Relaxed surfaces of HfTaC2 (R-3m)

Miller indices refer to the conventional cell with roughly a = 3.2 Å, c = 31.6 Å. A slab's termination, or an adsorbate's site, needn't be the most stable one. Unless it was free, the lattice is the bulk crystal's, which may come from another functional.

A (01-18) slab (20 C, 10 Hf and 10 Ta atoms), relaxed in r2SCAN:
40
Lattice="3.215 0 0 0 12.8598 0 0 0 24.2033" pbc="T T F"
C 0 6.324 7.51
C 0 9.679 7.501
C 0 0.114 7.598
C 0 3.21 7.577
Hf 1.607 8.027 7.57
Hf 1.607 11.317 7.621
Ta 1.607 4.779 7.714
Ta 1.607 1.656 7.782
C 1.607 1.619 9.836
C 1.607 4.767 9.771
C 1.607 8.052 9.764
Hf 0 9.685 9.847
C 1.607 11.343 9.829
Ta 0 0.041 9.918
Ta 0 3.18 9.903
Hf 0 6.44 9.855
C 0 0 12.102
Ta 1.607 1.586 12.067
C 0 3.15 12.104
Hf 1.607 4.798 12.089
C 0 6.43 12.102
Hf 1.607 8.061 12.115
C 0 9.71 12.099
Ta 1.607 11.274 12.136
Hf 0 6.42 14.348
Ta 0 9.679 14.3
Ta 0 12.819 14.286
C 1.607 1.516 14.374
Hf 0 3.174 14.356
C 1.607 4.808 14.439
C 1.607 8.093 14.432
C 1.607 11.241 14.367
Ta 1.607 11.204 16.421
Ta 1.607 8.081 16.489
Hf 1.607 1.543 16.582
Hf 1.607 4.833 16.633
C 0 9.65 16.626
C 0 12.746 16.606
C 0 3.181 16.703
C 0 6.535 16.694

A (01-18) slab (16 C, 8 Hf and 8 Ta atoms), relaxed in r2SCAN:
32
Lattice="3.215 0 0 0 12.8598 0 0 0 21.93" pbc="T T F"
C 0 6.31 7.508
C 0 9.66 7.471
C 0 0.111 7.574
C 0 3.204 7.587
Hf 1.607 8.011 7.562
Hf 1.607 11.301 7.596
Ta 1.607 4.774 7.724
Ta 1.607 1.648 7.769
C 1.607 1.616 9.815
C 1.607 4.76 9.794
C 1.607 8.034 9.767
Hf 0 9.67 9.82
C 1.607 11.328 9.786
Ta 0 0.02 9.895
Ta 0 3.184 9.911
Hf 0 6.423 9.857
Ta 1.607 1.588 12.035
Ta 1.607 11.283 12.019
C 0 3.139 12.144
Hf 1.607 4.797 12.11
Hf 1.607 8.044 12.073
C 0 9.707 12.136
C 0 12.851 12.115
C 0 6.433 12.163
Ta 0 9.693 14.206
Ta 0 12.819 14.161
Hf 0 3.166 14.334
C 1.607 11.263 14.343
C 1.607 1.497 14.356
Hf 0 6.456 14.368
C 1.607 8.157 14.422
C 1.607 4.807 14.459

A (01-18) slab with CO added as an adsorbate (33 C, 16 Hf, 1 O and 16 Ta atoms), relaxed in r2SCAN with the first 32 atoms held:
66
Lattice="6.4299 0 0 0 12.8598 0 0 0 21.93" pbc="T T F"
C 0 9.66 6.221
C 3.215 9.66 6.221
C 0 0.111 6.324
C 3.215 0.111 6.324
C 0 3.204 6.337
C 3.215 3.204 6.337
C 0 6.31 6.258
C 3.215 6.31 6.258
Hf 1.607 8.011 6.312
Hf 4.822 8.011 6.312
Hf 1.607 11.301 6.346
Hf 4.822 11.301 6.346
Ta 1.607 1.648 6.519
Ta 4.822 1.648 6.519
Ta 1.607 4.774 6.474
Ta 4.822 4.774 6.474
C 1.607 4.76 8.544
C 4.822 4.76 8.544
C 1.607 8.034 8.517
C 4.822 8.034 8.517
C 1.607 11.328 8.536
C 4.822 11.328 8.536
Ta 0 0.02 8.645
Ta 3.215 0.02 8.645
C 1.607 1.616 8.565
C 4.822 1.616 8.565
Hf 0 6.423 8.607
Hf 3.215 6.423 8.607
Hf 0 9.67 8.57
Hf 3.215 9.67 8.57
Ta 0 3.184 8.661
Ta 3.215 3.184 8.661
Ta 1.607 1.575 10.777
Ta 4.822 1.582 10.763
Hf 1.607 4.792 10.823
Hf 1.607 8.048 10.821
Hf 4.822 8.064 10.805
Ta 1.607 11.278 10.762
Ta 4.822 11.287 10.763
C 0.002 3.143 10.895
C 3.212 3.143 10.896
Hf 4.822 4.804 10.875
C 0.004 6.435 10.93
C 3.21 6.435 10.93
C 0.001 9.713 10.878
C 3.213 9.713 10.878
C 3.216 12.846 10.856
C 6.428 12.846 10.856
Ta 0.006 9.723 12.947
Ta 3.209 9.723 12.948
Ta 0.004 12.794 12.901
Ta 3.21 12.794 12.901
C 1.607 1.494 13.121
C 4.822 1.491 13.119
Hf 3.274 3.068 13.056
Hf 6.371 3.068 13.055
Hf 3.274 6.556 13.107
Hf 6.37 6.556 13.106
C 1.607 11.262 13.096
C 4.822 11.262 13.104
C 4.822 4.803 13.209
C 1.607 8.159 13.176
C 4.822 8.154 13.175
C 1.607 4.806 13.387
C 1.596 4.783 14.699
O 1.587 4.753 15.882

A (01-18) slab with CO added as an adsorbate (33 C, 16 Hf, 1 O and 16 Ta atoms), relaxed in r2SCAN with the first 32 atoms held:
66
Lattice="6.4299 0 0 0 12.8598 0 0 0 21.93" pbc="T T F"
C 0 9.66 6.221
C 3.215 9.66 6.221
C 0 0.111 6.324
C 3.215 0.111 6.324
C 0 3.204 6.337
C 3.215 3.204 6.337
C 0 6.31 6.258
C 3.215 6.31 6.258
Hf 1.607 8.011 6.312
Hf 4.822 8.011 6.312
Hf 1.607 11.301 6.346
Hf 4.822 11.301 6.346
Ta 1.607 1.648 6.519
Ta 4.822 1.648 6.519
Ta 1.607 4.774 6.474
Ta 4.822 4.774 6.474
C 1.607 4.76 8.544
C 4.822 4.76 8.544
C 1.607 8.034 8.517
C 4.822 8.034 8.517
C 1.607 11.328 8.536
C 4.822 11.328 8.536
Ta 0 0.02 8.645
Ta 3.215 0.02 8.645
C 1.607 1.616 8.565
C 4.822 1.616 8.565
Hf 0 6.423 8.607
Hf 3.215 6.423 8.607
Hf 0 9.67 8.57
Hf 3.215 9.67 8.57
Ta 0 3.184 8.661
Ta 3.215 3.184 8.661
Ta 1.589 1.573 10.783
Ta 4.819 1.582 10.764
Hf 1.599 8.042 10.829
Hf 4.825 8.056 10.818
Ta 1.61 11.276 10.763
Ta 4.824 11.29 10.762
C 0.001 3.134 10.899
C 3.21 3.138 10.893
Hf 1.594 4.79 10.894
Hf 4.838 4.807 10.897
C 0.008 6.434 10.932
C 3.214 6.44 10.918
C 0 9.711 10.877
C 3.212 9.712 10.875
C 3.207 12.841 10.856
C 6.426 12.842 10.859
Ta 3.205 9.706 12.947
Ta 3.207 12.804 12.902
Ta 6.421 12.798 12.907
Ta 0 9.718 12.95
C 1.611 1.476 13.095
C 4.816 1.478 13.12
Hf 3.253 3.115 13.071
Hf 3.25 6.505 13.113
C 1.604 11.267 13.087
C 4.821 11.263 13.101
Hf 6.417 3.082 13.157
C 1.641 4.822 13.2
C 4.758 4.807 13.176
C 1.61 8.191 13.159
C 4.821 8.171 13.195
Hf 6.4 6.567 13.254
C 0.891 4.671 14.424
O 0.638 5.708 15.163

A (01-18) slab with CO added as an adsorbate (33 C, 16 Hf, 1 O and 16 Ta atoms), relaxed in r2SCAN with the first 32 atoms held:
66
Lattice="6.4299 0 0 0 12.8598 0 0 0 21.93" pbc="T T F"
C 0 9.66 6.221
C 3.215 9.66 6.221
C 0 0.111 6.324
C 3.215 0.111 6.324
C 0 3.204 6.337
C 3.215 3.204 6.337
C 0 6.31 6.258
C 3.215 6.31 6.258
Hf 1.607 8.011 6.312
Hf 4.822 8.011 6.312
Hf 1.607 11.301 6.346
Hf 4.822 11.301 6.346
Ta 1.607 1.648 6.519
Ta 4.822 1.648 6.519
Ta 1.607 4.774 6.474
Ta 4.822 4.774 6.474
C 1.607 4.76 8.544
C 4.822 4.76 8.544
C 1.607 8.034 8.517
C 4.822 8.034 8.517
C 1.607 11.328 8.536
C 4.822 11.328 8.536
Ta 0 0.02 8.645
Ta 3.215 0.02 8.645
C 1.607 1.616 8.565
C 4.822 1.616 8.565
Hf 0 6.423 8.607
Hf 3.215 6.423 8.607
Hf 0 9.67 8.57
Hf 3.215 9.67 8.57
Ta 0 3.184 8.661
Ta 3.215 3.184 8.661
Ta 1.583 1.558 10.806
Ta 4.847 1.558 10.806
Hf 1.605 8.042 10.82
Hf 4.824 8.042 10.82
Ta 1.585 11.303 10.787
Ta 4.845 11.303 10.787
C 0 12.851 10.817
C 0 3.138 10.896
C 3.215 3.134 10.883
Hf 1.605 4.794 10.856
Hf 4.825 4.794 10.856
C 0 6.431 10.909
C 3.215 6.432 10.909
C 0 9.701 10.886
C 3.215 9.707 10.884
C 3.215 12.849 10.867
Ta 3.215 9.692 12.949
Ta 3.215 12.82 12.913
Ta 0 9.668 12.955
Ta 0 12.803 12.988
C 1.625 1.507 13.1
C 4.805 1.507 13.1
Hf 0 3.179 13.085
Hf 3.215 3.17 13.074
Hf 0 6.452 13.116
Hf 3.215 6.456 13.111
C 1.618 11.246 13.097
C 4.812 11.246 13.097
C 1.606 4.805 13.208
C 4.824 4.805 13.208
C 1.606 8.151 13.172
C 4.824 8.151 13.172
C 0.002 0.015 15.186
O 0.004 0.075 16.321
